Relaxed point defects in GaAl31Sb38 (R3)

Each is one defect in a periodic cell, named by the atoms that it adds and removes. Nearby atoms may have rearranged, and its site needn't be the most stable one. Unless it was free, the lattice is the bulk crystal's, which may come from another functional.

Al in place of one Ga atom (Al32Sb38, charge -2), relaxed in r2SCAN+rVV10:
70
Lattice="-7.5427 4.3548 10.5784 -7.5427 -4.3548 -10.5784 0 -8.7095 10.5784" pbc="T T T"
Sb -8.806 -6.539 -4.363
Sb -8.809 -2.19 -4.36
Sb -5.072 -4.352 -4.35
Al -6.279 -6.556 -3.456
Al -10.077 -4.363 -3.453
Al -6.288 -2.136 -3.459
Al -7.518 -4.34 -1.692
Sb -6.283 -6.567 -0.795
Sb -10.065 -4.332 -0.787
Sb -6.27 -2.134 -0.795
Al -7.459 -8.835 -0.081
Al -11.468 -2.176 -0.088
Al -3.704 -2.043 -0.081
Al -11.293 -6.55 -0.01
Sb -7.54 -4.363 2.322
Sb -7.538 -8.622 2.606
Sb -11.23 -2.238 2.585
Sb -3.843 -2.228 2.606
Sb -11.305 -6.542 2.656
Sb -3.768 -6.516 2.655
Sb -7.543 -0.014 2.671
Sb -12.868 -0.011 3.35
Sb -8.627 -11.164 3.358
Sb -1.09 -1.9 3.353
Al -5.015 -8.707 3.531
Al -8.764 -6.386 3.514
Al -12.568 -4.354 3.529
Al -5.165 -4.388 3.509
Al -8.692 -2.287 3.511
Al -5.015 0.006 3.535
Sb -4.989 -8.705 6.187
Sb -1.226 -6.569 6.246
Sb -8.797 -6.524 6.17
Sb -12.587 -4.387 6.185
Sb -5.053 -4.36 6.164
Sb -8.805 -2.187 6.167
Sb -5.046 0.03 6.191
Sb -12.624 -8.722 6.251
Sb -8.803 2.215 6.251
Al -10.088 -8.68 7.043
Al -2.534 -4.398 7.04
Al -10.046 0.008 7.043
Al -6.284 -6.54 7.057
Al -10.067 -4.351 7.057
Al -6.283 -2.166 7.05
Al -6.304 2.162 7.245
Al -2.521 -8.686 7.252
Al -13.815 -6.524 7.254
Sb -10.091 -8.716 9.708
Sb -6.286 -6.527 9.715
Sb -10.053 -4.362 9.716
Sb -2.492 -4.377 9.704
Sb -6.27 -2.178 9.71
Sb -10.05 0.026 9.706
Sb -2.192 -8.69 9.883
Sb -13.981 -6.832 9.886
Sb -6.476 2.449 9.876
Al -3.725 -6.63 10.477
Al -11.43 -6.513 10.482
Al -7.471 0.089 10.475
Al -7.577 -8.684 10.583
Al -7.535 -4.346 10.572
Al -11.292 -2.158 10.566
Sb -11.235 -6.494 13.173
Sb -3.84 -6.496 13.171
Sb -7.541 -4.361 13.24
Sb -7.536 -0.091 13.167
Al -8.756 -6.547 14.187
Al -5.034 -4.317 14.181
Al -8.821 -2.202 14.177

Al in place of one Sb atom (Al32GaSb37, charge -2), relaxed in r2SCAN+rVV10:
70
Lattice="-7.5427 4.3548 10.5784 -7.5427 -4.3548 -10.5784 0 -8.7095 10.5784" pbc="T T T"
Sb -8.009 -5.813 -7.322
Sb -8.684 -6.462 -4.537
Sb -4.985 -4.37 -4.384
Sb -8.819 -2.143 -4.376
Al -10.072 -4.374 -3.585
Al -6.232 -6.513 -3.463
Al -6.262 -2.195 -3.519
Sb -10.063 -4.376 -0.915
Sb -6.309 -2.192 -0.859
Sb -6.296 -6.542 -0.811
Al -7.482 -8.822 -0.096
Al -11.437 -2.227 -0.061
Ga -7.574 -4.352 -0.015
Al -3.779 -2.075 0.047
Al -7.593 -0.014 -0.01
Sb -7.552 -8.664 2.606
Sb -11.355 -6.603 2.628
Sb -7.61 -4.37 2.634
Sb -11.291 -2.235 2.621
Sb -3.801 -6.571 2.683
Sb -3.697 -2.243 2.699
Sb -7.576 0.022 2.657
Sb -8.647 -11.203 3.361
Al -5.018 -8.799 3.542
Al -8.875 -6.529 3.544
Al -12.522 -4.388 3.548
Al -5.077 -4.333 3.468
Al -8.809 -2.17 3.539
Al -12.885 -0.278 3.542
Al -5.03 -0.106 3.493
Sb -5.039 -4.357 6.142
Sb -12.631 -8.705 6.227
Sb -5.005 -8.72 6.21
Sb -1.246 -6.567 6.226
Sb -8.806 -6.515 6.198
Sb -12.585 -4.384 6.219
Sb -8.803 -2.169 6.206
Sb -5.064 0.044 6.172
Sb -8.797 2.211 6.222
Al -2.482 -4.324 6.93
Al -10.115 -8.658 7.07
Al -6.275 -6.533 7.066
Al -10.072 -4.337 7.099
Al -6.27 -2.168 7.054
Al -10.028 0.035 7.119
Al -13.842 -6.519 7.245
Al -6.305 2.189 7.241
Al -2.521 -8.713 7.255
Sb -2.489 -4.358 9.622
Sb -10.116 -8.734 9.728
Sb -6.298 -6.541 9.728
Sb -6.305 -2.172 9.717
Sb -10.094 -4.396 9.757
Sb -10.062 0.036 9.776
Sb -2.245 -8.748 9.89
Sb -14.018 -6.826 9.868
Sb -6.442 2.431 9.885
Al -3.71 -6.633 10.444
Al -3.769 -2.212 10.532
Al -7.479 0.102 10.54
Al -11.482 -6.548 10.558
Al -7.561 -4.351 10.582
Al -11.297 -2.166 10.598
Sb -11.504 -6.74 13.245
Sb -3.863 -6.548 13.155
Sb -7.622 -4.349 13.245
Sb -7.481 0.051 13.228
Al -8.944 -6.559 14.134
Al -5.1 -4.377 14.151
Al -8.823 -2.105 14.157

Al in place of one Sb atom (Al32GaSb37, charge -4, atomic moments summing to 0.8 μB), loosely relaxed in r2SCAN+rVV10:
70
Lattice="-7.5427 4.3548 10.5784 -7.5427 -4.3548 -10.5784 0 -8.7095 10.5784" pbc="T T T"
Sb -7.815 -5.338 -7.626
Sb -8.761 -6.524 -4.69
Sb -5.015 -4.383 -4.426
Sb -8.83 -2.208 -4.34
Al -10.033 -4.488 -3.567
Al -6.357 -6.516 -3.541
Al -6.27 -2.206 -3.533
Sb -6.3 -6.53 -0.877
Sb -10.074 -4.385 -0.893
Sb -6.294 -2.198 -0.867
Al -7.461 -8.792 -0.078
Al -3.768 -6.509 -0.001
Ga -7.572 -4.358 -0.016
Al -11.442 -2.231 -0.045
Al -7.588 -0.023 -0.018
Al -3.767 -2.09 0.061
Sb -7.464 -8.573 2.592
Sb -7.565 -4.333 2.641
Sb -11.329 -2.231 2.638
Sb -11.342 -6.589 2.656
Sb -3.735 -6.539 2.668
Sb -3.59 -2.222 2.708
Sb -7.577 -0.004 2.652
Sb -8.662 -11.205 3.366
Al -4.979 -8.729 3.528
Al -8.828 -6.499 3.519
Al -12.624 -4.395 3.515
Al -5.012 -4.299 3.466
Al -8.836 -2.176 3.526
Al -5.04 -0.17 3.509
Al -12.817 -0.138 3.47
Sb -12.629 -8.718 6.233
Sb -5.006 -8.727 6.197
Sb -1.259 -6.556 6.221
Sb -8.815 -6.531 6.182
Sb -12.604 -4.375 6.199
Sb -5.009 -4.374 6.153
Sb -8.803 -2.174 6.196
Sb -5.044 0 6.183
Sb -8.792 2.194 6.227
Al -6.281 -6.536 7.046
Al -2.45 -4.284 7.02
Al -10.101 -8.7 7.061
Al -10.088 -4.343 7.071
Al -6.267 -2.198 7.057
Al -10.062 0.023 7.101
Al -2.518 -8.706 7.239
Al -13.849 -6.517 7.238
Al -6.286 2.149 7.233
Sb -10.116 -8.736 9.726
Sb -6.298 -6.552 9.711
Sb -10.078 -4.377 9.734
Sb -2.495 -4.407 9.705
Sb -6.295 -2.188 9.719
Sb -10.043 0.029 9.757
Sb -2.255 -8.755 9.871
Sb -13.998 -6.805 9.872
Sb -6.441 2.396 9.867
Al -3.727 -6.663 10.497
Al -11.456 -6.527 10.543
Al -7.549 -4.361 10.594
Al -3.762 -2.231 10.565
Al -7.468 0.066 10.602
Sb -11.413 -6.65 13.23
Sb -3.92 -6.619 13.186
Sb -7.594 -4.372 13.262
Sb -7.581 0.142 13.257
Al -8.879 -6.557 14.14
Al -8.748 -2.088 14.127
Al -5.065 -4.399 14.15

Al in place of one Sb atom (Al32GaSb37, charge -3, atomic moments summing to 0.4 μB), loosely relaxed in r2SCAN+rVV10:
70
Lattice="-7.5427 4.3548 10.5784 -7.5427 -4.3548 -10.5784 0 -8.7095 10.5784" pbc="T T T"
Sb -8.023 -5.556 -7.3
Sb -8.678 -6.442 -4.563
Sb -4.96 -4.361 -4.387
Sb -8.813 -2.164 -4.391
Al -10.062 -4.382 -3.573
Al -6.227 -6.509 -3.494
Al -6.255 -2.192 -3.536
Sb -10.064 -4.373 -0.901
Sb -6.294 -2.185 -0.875
Sb -6.28 -6.526 -0.845
Al -7.458 -8.786 -0.076
Al -11.438 -2.218 -0.052
Ga -7.563 -4.344 -0.03
Al -3.764 -2.081 0.049
Al -7.586 -0.01 -0.023
Sb -7.506 -8.576 2.596
Sb -11.342 -6.603 2.631
Sb -7.594 -4.324 2.622
Sb -11.346 -2.228 2.633
Sb -7.593 0.004 2.644
Sb -3.754 -6.56 2.672
Sb -3.663 -2.228 2.701
Sb -8.641 -11.253 3.351
Al -5.049 -4.325 3.45
Al -5.01 -8.754 3.511
Al -8.839 -6.489 3.511
Al -12.601 -4.411 3.507
Al -8.848 -2.166 3.524
Al -12.887 -0.206 3.545
Al -5.049 -0.125 3.483
Sb -5.018 -4.359 6.129
Sb -12.62 -8.711 6.224
Sb -4.993 -8.723 6.184
Sb -1.236 -6.585 6.199
Sb -8.793 -6.508 6.174
Sb -12.582 -4.388 6.192
Sb -8.794 -2.172 6.195
Sb -5.054 0.03 6.164
Sb -8.782 2.204 6.221
Al -2.45 -4.328 6.912
Al -10.093 -8.663 7.045
Al -6.263 -6.537 7.043
Al -10.072 -4.34 7.082
Al -6.26 -2.179 7.052
Al -10.01 0.031 7.124
Al -2.514 -8.715 7.246
Al -13.839 -6.519 7.242
Al -6.288 2.175 7.242
Sb -2.467 -4.363 9.613
Sb -10.108 -8.732 9.711
Sb -6.285 -6.544 9.705
Sb -10.082 -4.389 9.742
Sb -6.297 -2.176 9.713
Sb -10.034 0.036 9.776
Sb -2.243 -8.746 9.882
Sb -14.006 -6.802 9.871
Sb -6.44 2.412 9.882
Al -3.703 -6.63 10.454
Al -3.76 -2.225 10.535
Al -11.466 -6.541 10.55
Al -7.547 -4.36 10.574
Al -11.288 -2.156 10.588
Al -7.464 0.081 10.604
Sb -11.484 -6.708 13.24
Sb -3.875 -6.588 13.161
Sb -7.602 -4.406 13.238
Sb -7.566 0.067 13.268
Al -8.93 -6.576 14.132
Al -5.075 -4.397 14.141
Al -8.765 -2.149 14.114

Sb in place of one Ga atom (Al31Sb39, charge -2), relaxed in r2SCAN+rVV10:
70
Lattice="-7.5427 4.3548 10.5784 -7.5427 -4.3548 -10.5784 0 -8.7095 10.5784" pbc="T T T"
Sb -8.801 -6.562 -4.451
Sb -5.02 -4.306 -4.353
Sb -8.777 -2.165 -4.369
Al -6.244 -6.563 -3.623
Al -10.114 -4.368 -3.646
Al -6.258 -2.103 -3.529
Sb -6.207 -6.743 -0.986
Sb -10.32 -4.41 -1.027
Sb -6.118 -1.889 -0.915
Al -7.478 -8.879 -0.062
Al -3.609 -2.008 -0.069
Sb -7.552 -4.306 -0.024
Al -11.481 -2.243 0.009
Sb -7.458 -8.649 2.623
Sb -11.382 -6.608 2.635
Sb -3.718 -6.47 2.613
Sb -11.275 -2.174 2.644
Sb -3.845 -2.158 2.605
Sb -7.57 -0.05 2.646
Sb -7.531 -4.453 2.918
Sb -1.051 -1.886 3.282
Sb -8.218 -11.269 3.436
Al -4.95 -8.636 3.527
Al -12.482 -4.335 3.489
Al -8.832 -2.241 3.513
Al -5.039 0.12 3.471
Sb -13.205 0.337 3.46
Al -8.901 -6.616 3.577
Al -4.974 -4.362 3.572
Sb -5.097 0.04 6.135
Sb -12.66 -8.724 6.213
Sb -4.961 -8.681 6.176
Sb -8.838 -6.573 6.214
Sb -1.231 -6.58 6.231
Sb -12.58 -4.431 6.154
Sb -5.013 -4.365 6.209
Sb -8.795 -2.188 6.175
Sb -8.783 2.218 6.251
Al -6.303 -6.546 7.047
Al -6.274 -2.169 7.043
Al -10.149 -8.718 7.065
Al -10.073 -4.35 7.053
Al -2.498 -4.41 7.066
Al -10 0.014 7.052
Al -2.503 -8.695 7.281
Al -13.833 -6.546 7.264
Al -6.293 2.176 7.276
Sb -10.132 -8.792 9.722
Sb -6.287 -6.497 9.697
Sb -10.064 -4.413 9.707
Sb -2.492 -4.417 9.72
Sb -6.307 -2.196 9.699
Sb -10.055 0.023 9.712
Sb -2.131 -8.63 9.908
Sb -13.985 -6.861 9.901
Sb -6.481 2.431 9.909
Al -11.434 -6.562 10.506
Al -11.272 -2.184 10.529
Al -7.472 0.075 10.489
Al -7.617 -8.617 10.567
Al -3.765 -6.641 10.577
Al -7.559 -4.362 10.566
Al -3.792 -2.27 10.552
Sb -11.269 -6.46 13.199
Sb -3.781 -6.454 13.225
Sb -7.62 -4.391 13.221
Sb -7.489 -0.105 13.179
Al -5.129 -4.418 14.12
Al -8.783 -6.59 14.18
Al -8.798 -2.197 14.16

Sb in place of one Al atom (Al30GaSb39, charge -2), relaxed in r2SCAN+rVV10:
70
Lattice="-7.5427 4.3548 10.5784 -7.5427 -4.3548 -10.5784 0 -8.7095 10.5784" pbc="T T T"
Sb -8.814 -6.57 -4.694
Sb -5.057 -4.347 -4.376
Sb -8.845 -2.213 -4.374
Al -6.398 -6.551 -3.584
Al -10.027 -4.497 -3.566
Al -6.332 -2.169 -3.528
Sb -6.276 -6.548 -0.914
Sb -10.01 -4.435 -0.903
Sb -6.288 -2.18 -0.871
Sb -1.95 -0.162 -0.156
Al -7.459 -8.801 -0.094
Ga -7.51 -4.381 -0.016
Al -11.37 -2.293 -0.032
Al -3.76 -2.11 -0.008
Al -7.576 -0.013 0.01
Sb -7.58 -8.651 2.58
Sb -3.76 -6.466 2.604
Sb -7.525 -4.391 2.644
Sb -11.265 -2.171 2.62
Sb -1.129 -1.423 2.611
Sb -11.395 -6.508 2.657
Sb -3.914 -2.118 2.65
Sb -7.577 -0.002 2.686
Sb -8.265 -11.341 3.432
Al -5.061 -8.63 3.412
Sb -13.16 0.239 3.411
Al -8.881 -6.514 3.535
Al -12.602 -4.268 3.499
Al -8.815 -2.22 3.511
Al -5.014 -4.35 3.579
Al -5.053 0.141 3.556
Sb -5.158 -8.718 6.047
Sb -12.646 -8.696 6.236
Sb -8.83 -6.527 6.192
Sb -1.191 -6.457 6.15
Sb -12.61 -4.367 6.177
Sb -5.032 -4.39 6.218
Sb -8.8 -2.191 6.174
Sb -5.046 0.017 6.218
Sb -8.735 2.162 6.222
Al -10.116 -8.701 7.041
Al -6.279 -2.185 7.05
Al -6.31 -6.548 7.09
Al -10.1 -4.339 7.066
Al -2.485 -4.282 7.063
Al -10.051 -0.001 7.06
Al -13.809 -6.516 7.265
Al -6.231 2.18 7.285
Sb -2.561 -8.641 7.421
Sb -10.087 -8.786 9.705
Sb -6.179 -6.623 9.747
Sb -2.481 -4.472 9.731
Sb -10.028 -4.409 9.722
Sb -6.253 -2.229 9.698
Sb -10.037 0.012 9.719
Sb -13.973 -6.81 9.892
Sb -6.379 2.37 9.909
Al -11.412 -6.569 10.48
Al -11.287 -2.184 10.515
Al -7.44 0.027 10.502
Al -7.482 -4.419 10.555
Al -3.723 -2.262 10.57
Al -3.636 -6.733 10.699
Sb -11.312 -6.459 13.178
Sb -7.572 -4.351 13.218
Sb -7.588 0.068 13.161
Sb -3.757 -6.418 13.334
Al -8.814 -6.521 14.138
Al -8.791 -2.117 14.051
Al -5.095 -4.328 14.158

Sb in place of one Al atom (Al30GaSb39, charge -4), loosely relaxed in r2SCAN+rVV10:
70
Lattice="-7.5427 4.3548 10.5784 -7.5427 -4.3548 -10.5784 0 -8.7095 10.5784" pbc="T T T"
Sb -5.05 -4.347 -4.362
Sb -8.858 -2.186 -4.354
Sb -8.889 -6.511 -4.34
Al -6.331 -6.509 -3.534
Al -6.325 -2.166 -3.487
Al -10.199 -4.378 -3.367
Sb -6.317 -6.506 -0.864
Sb -6.354 -2.137 -0.831
Sb -10.087 -4.267 -0.73
Al -3.785 -2.056 -0.075
Al -7.47 -8.771 -0.038
Al -11.307 -6.521 0.012
Al -3.776 -6.465 -0.003
Ga -7.554 -4.328 0.027
Al -11.465 -2.116 0.042
Al -7.622 0.031 0.139
Sb -0.473 -1.519 1.99
Sb -3.501 -2.897 2.412
Sb -7.452 -8.532 2.647
Sb -11.345 -6.583 2.675
Sb -3.812 -6.587 2.681
Sb -7.726 -4.265 2.668
Sb -11.38 -2.046 2.719
Sb -7.215 0.07 2.755
Sb -8.622 -11.037 3.339
Sb -13.355 0.076 3.348
Al -12.519 -4.339 3.539
Al -8.786 -1.927 3.49
Al -4.93 -8.801 3.562
Al -8.862 -6.468 3.561
Al -5.23 -4.455 3.566
Sb -2.667 -0.786 3.961
Sb -5.028 0.006 6.023
Sb -8.78 -2.175 6.148
Sb -12.654 -8.715 6.24
Sb -5.015 -8.721 6.23
Sb -8.836 -6.52 6.215
Sb -12.613 -4.374 6.219
Sb -5.072 -4.37 6.215
Sb -8.79 2.221 6.198
Sb -1.269 -6.543 6.25
Al -6.245 -2.104 7.036
Al -10.023 0.009 7.015
Al -10.131 -8.688 7.082
Al -6.313 -6.542 7.102
Al -2.547 -4.364 7.108
Al -10.083 -4.303 7.066
Al -6.259 2.075 7.162
Al -2.513 -8.712 7.254
Al -13.853 -6.529 7.263
Sb -10.112 -8.682 9.748
Sb -10.07 -4.312 9.722
Sb -6.27 -2.211 9.68
Sb -10.046 0.047 9.665
Sb -6.317 -6.548 9.755
Sb -2.512 -4.371 9.774
Sb -6.418 2.34 9.783
Sb -2.282 -8.673 9.91
Sb -13.979 -6.776 9.91
Al -11.427 -6.461 10.539
Al -7.457 0.021 10.513
Al -3.774 -6.591 10.632
Al -7.546 -4.339 10.609
Sb -11.237 -6.583 13.198
Sb -7.453 0.053 13.192
Sb -3.956 -6.721 13.296
Sb -7.579 -4.277 13.276
Al -8.724 -6.573 14.096
Al -5.037 -4.421 14.148
Al -8.841 -2.056 14.161

Sb in place of one Al atom (Al30GaSb39, charge -6), loosely relaxed in r2SCAN+rVV10:
70
Lattice="-7.5427 4.3548 10.5784 -7.5427 -4.3548 -10.5784 0 -8.7095 10.5784" pbc="T T T"
Sb -5.976 -3.991 -7.183
Sb -8.857 -6.511 -4.437
Sb -5.076 -4.333 -4.37
Sb -8.918 -2.189 -4.268
Al -6.339 -6.522 -3.559
Al -6.396 -2.186 -3.464
Al -10.161 -4.411 -3.35
Sb -6.278 -6.505 -0.891
Sb -6.379 -2.154 -0.819
Sb -10.106 -4.313 -0.706
Al -7.456 -8.755 -0.104
Al -3.82 -2.096 -0.097
Al -3.756 -6.476 0.023
Ga -7.565 -4.364 0.039
Al -11.321 -6.556 0.057
Al -11.445 -2.142 0.131
Al -7.616 0.021 0.163
Sb -0.545 -0.83 1.781
Sb -3.447 -2.821 2.401
Sb -7.4 -8.526 2.558
Sb -11.35 -6.622 2.718
Sb -3.703 -6.581 2.705
Sb -7.657 -4.339 2.689
Sb -11.413 -2.028 2.783
Sb -7.201 -0.036 2.771
Sb -8.503 -11.09 3.272
Al -4.922 -8.764 3.528
Al -12.595 -4.341 3.476
Al -8.82 -2.03 3.47
Al -8.845 -6.531 3.554
Al -5.137 -4.435 3.555
Sb -2.747 -0.612 3.858
Sb -5.036 0.007 6.091
Sb -5.079 -8.748 6.186
Sb -8.855 -6.563 6.222
Sb -1.267 -6.573 6.219
Sb -12.603 -4.381 6.177
Sb -5.063 -4.354 6.226
Sb -8.782 -2.203 6.153
Sb -8.774 2.17 6.192
Sb -12.645 -8.754 6.274
Al -10.049 -0.018 7.013
Al -2.555 -8.75 7.13
Al -6.32 -6.545 7.074
Al -10.091 -4.333 7.072
Al -2.501 -4.34 7.058
Al -6.265 -2.098 7.096
Al -10.135 -8.724 7.175
Al -13.84 -6.526 7.22
Al -6.267 2.064 7.247
Sb -6.306 -6.567 9.731
Sb -2.503 -4.369 9.73
Sb -10.065 -4.339 9.741
Sb -10.034 0.031 9.668
Sb -10.125 -8.675 9.821
Sb -2.354 -8.721 9.77
Sb -6.307 -2.176 9.76
Sb -13.99 -6.765 9.858
Sb -6.412 2.341 9.87
Al -3.743 -6.6 10.557
Al -11.454 -6.47 10.583
Al -7.53 -4.367 10.63
Al -7.492 0.06 10.697
Sb -3.924 -6.749 13.186
Sb -11.227 -6.579 13.244
Sb -7.523 -4.405 13.298
Sb -7.601 0.204 13.357
Al -8.677 -6.68 14.096
Al -8.675 -2.101 14.117
Al -4.964 -4.503 14.181

Sb in place of one Al atom (Al30GaSb39, charge -3, atomic moments summing to 0.4 μB), loosely relaxed in r2SCAN+rVV10:
70
Lattice="-7.5427 4.3548 10.5784 -7.5427 -4.3548 -10.5784 0 -8.7095 10.5784" pbc="T T T"
Sb -5.068 -4.339 -4.383
Sb -8.89 -2.177 -4.374
Sb -8.925 -6.523 -4.332
Al -6.367 -6.514 -3.558
Al -6.36 -2.138 -3.538
Al -10.199 -4.379 -3.338
Sb -6.322 -6.5 -0.887
Sb -6.383 -2.134 -0.88
Sb -10.081 -4.283 -0.708
Al -3.808 -2.025 -0.187
Al -7.473 -8.762 -0.047
Al -11.314 -6.532 0.02
Al -3.786 -6.478 -0.028
Ga -7.542 -4.326 0.023
Al -11.476 -2.128 0.008
Al -7.627 0.036 0.125
Sb -0.594 -1.639 2.171
Sb -3.554 -2.711 2.352
Sb -7.462 -8.52 2.635
Sb -11.326 -6.595 2.682
Sb -3.772 -6.604 2.651
Sb -7.612 -4.271 2.665
Sb -11.278 -2.151 2.683
Sb -7.187 0.072 2.74
Sb -8.645 -11.022 3.322
Sb -13.118 -0.025 3.338
Al -8.703 -1.951 3.5
Al -4.96 -8.776 3.568
Al -8.835 -6.441 3.558
Al -5.101 -4.47 3.556
Al -12.521 -4.376 3.559
Sb -2.777 -0.695 4.054
Sb -5.061 0.054 6.107
Sb -5.02 -8.701 6.226
Sb -8.838 -6.512 6.21
Sb -12.621 -4.369 6.227
Sb -5.057 -4.356 6.202
Sb -8.785 -2.172 6.154
Sb -8.792 2.227 6.206
Sb -12.665 -8.702 6.255
Sb -1.275 -6.535 6.254
Al -6.25 -2.107 7.034
Al -10.026 0.019 7.006
Al -10.139 -8.674 7.077
Al -6.318 -6.522 7.089
Al -2.554 -4.371 7.139
Al -10.087 -4.306 7.065
Al -2.518 -8.701 7.236
Al -6.284 2.128 7.236
Al -13.866 -6.52 7.27
Sb -10.119 -8.686 9.744
Sb -6.319 -6.545 9.741
Sb -10.071 -4.324 9.721
Sb -6.271 -2.214 9.674
Sb -10.064 0.044 9.663
Sb -2.521 -4.384 9.797
Sb -2.267 -8.672 9.876
Sb -14.001 -6.775 9.915
Sb -6.465 2.383 9.868
Al -11.447 -6.473 10.521
Al -7.463 0.017 10.501
Al -3.778 -6.613 10.616
Al -7.546 -4.341 10.602
Sb -11.235 -6.556 13.199
Sb -7.446 -0.032 13.186
Sb -3.946 -6.717 13.29
Sb -7.569 -4.307 13.268
Al -8.708 -6.595 14.112
Al -5.041 -4.422 14.169
Al -8.824 -2.109 14.175

Sb in place of one Al atom (Al30GaSb39, charge -5, atomic moments summing to 0.4 μB), loosely relaxed in r2SCAN+rVV10:
70
Lattice="-7.5427 4.3548 10.5784 -7.5427 -4.3548 -10.5784 0 -8.7095 10.5784" pbc="T T T"
Sb -5.916 -4.115 -7.229
Sb -8.845 -6.518 -4.457
Sb -5.048 -4.349 -4.375
Sb -8.868 -2.196 -4.312
Al -6.333 -6.519 -3.547
Al -6.342 -2.191 -3.475
Al -10.156 -4.427 -3.39
Sb -6.288 -6.509 -0.877
Sb -6.392 -2.16 -0.826
Sb -10.101 -4.308 -0.74
Al -7.454 -8.757 -0.059
Al -3.841 -2.12 -0.084
Al -11.325 -6.544 0.041
Al -3.766 -6.478 0.029
Ga -7.573 -4.366 0.035
Al -11.437 -2.143 0.092
Al -7.623 0.019 0.159
Sb -0.576 -0.997 1.669
Sb -3.503 -2.83 2.417
Sb -7.414 -8.509 2.614
Sb -11.369 -6.6 2.702
Sb -3.72 -6.571 2.713
Sb -7.69 -4.316 2.68
Sb -11.4 -2.036 2.751
Sb -7.211 0.006 2.77
Sb -8.48 -11.077 3.318
Al -12.593 -4.332 3.496
Al -8.808 -1.994 3.478
Al -4.918 -8.756 3.563
Al -8.873 -6.497 3.562
Al -5.182 -4.445 3.573
Sb -2.747 -0.623 3.844
Sb -5.027 -0.009 6.062
Sb -5.021 -8.739 6.233
Sb -1.253 -6.56 6.236
Sb -8.833 -6.55 6.223
Sb -12.597 -4.377 6.193
Sb -5.057 -4.357 6.236
Sb -8.775 -2.203 6.153
Sb -8.775 2.166 6.205
Sb -12.648 -8.741 6.269
Al -10.037 -0.028 7.031
Al -10.123 -8.717 7.118
Al -6.301 -6.544 7.093
Al -10.083 -4.329 7.073
Al -2.497 -4.336 7.069
Al -6.259 -2.102 7.092
Al -2.489 -8.743 7.184
Al -13.836 -6.518 7.24
Al -6.253 2.054 7.201
Sb -6.313 -6.565 9.75
Sb -2.497 -4.358 9.744
Sb -10.073 -4.334 9.739
Sb -10.037 0.026 9.679
Sb -10.117 -8.69 9.778
Sb -6.308 -2.19 9.751
Sb -6.396 2.305 9.818
Sb -2.383 -8.711 9.856
Sb -13.993 -6.767 9.879
Al -11.449 -6.482 10.548
Al -3.764 -6.562 10.602
Al -7.544 -4.364 10.63
Al -7.488 0.041 10.67
Sb -3.891 -6.698 13.238
Sb -11.273 -6.583 13.222
Sb -7.572 -4.373 13.297
Sb -7.578 0.221 13.331
Al -8.727 -6.662 14.107
Al -8.704 -2.066 14.136
Al -5.018 -4.465 14.178
